Relaxed crystal structures

Sc3GaS6 (R3), relaxed in r2SCAN:
{"group": "R3", "cell": {"a": 6.396, "c": 17.327}, "sites": [["Sc", "3a", 0, 0, 0], ["Sc", "3a", 0, 0, 0.1963], ["Sc", "3a", 0, 0, 0.5031], ["Ga", "3a", 0, 0, 0.7005], ["S", "9b", -0.006, 0.6938, 0.601], ["S", "9b", -0.0113, 0.3078, 0.0971]]}

Y3InSe6 (R3), relaxed in r2SCAN:
{"group": "R3", "cell": {"a": 7.13, "c": 19.183}, "sites": [["Y", "3a", 0, 0, 0], ["Y", "3a", 0, 0, 0.1991], ["Y", "3a", 0, 0, 0.502], ["In", "3a", 0, 0, 0.7006], ["Se", "9b", -0.0048, 0.6967, 0.6018], ["Se", "9b", -0.009, 0.304, 0.099]]}

Sc3InSe6 (R3), relaxed in r2SCAN:
{"group": "R3", "cell": {"a": 6.801, "c": 18.485}, "sites": [["Sc", "3a", 0, 0, 0], ["Sc", "3a", 0, 0, 0.192], ["Sc", "3a", 0, 0, 0.5055], ["In", "3a", 0, 0, 0.6984], ["Se", "9b", 0.0021, 0.687, 0.5952], ["Se", "9b", 0.0131, 0.314, 0.0953]]}

Sc3InSe6 (R3), relaxed in r2SCAN0:
{"group": "R3", "cell": {"a": 6.785, "c": 18.386}, "sites": [["Sc", "3a", 0, 0, 0], ["Sc", "3a", 0, 0, 0.1933], ["Sc", "3a", 0, 0, 0.5054], ["In", "3a", 0, 0, 0.6998], ["Se", "9b", 0.0011, 0.6888, 0.5962], ["Se", "9b", 0.0106, 0.3121, 0.096]]}

Y3InS6 (R3), relaxed in r2SCAN:
{"group": "R3", "cell": {"a": 6.831, "c": 18.296}, "sites": [["Y", "3a", 0, 0, 0], ["Y", "3a", 0, 0, 0.2029], ["Y", "3a", 0, 0, 0.5012], ["In", "3a", 0, 0, 0.7033], ["S", "9b", -0.0053, 0.6999, 0.6036], ["S", "9b", -0.0129, 0.2998, 0.1011]]}

Y3GaS6 (R3), relaxed in r2SCAN:
{"group": "R3", "cell": {"a": 6.734, "c": 17.906}, "sites": [["Y", "3a", 0, 0, 0], ["Y", "3a", 0, 0, 0.2047], ["Y", "3a", 0, 0, 0.4994], ["Ga", "3a", 0, 0, 0.7034], ["S", "9b", -0.0139, 0.7042, 0.6088], ["S", "9b", -0.0346, 0.2959, 0.1023]]}
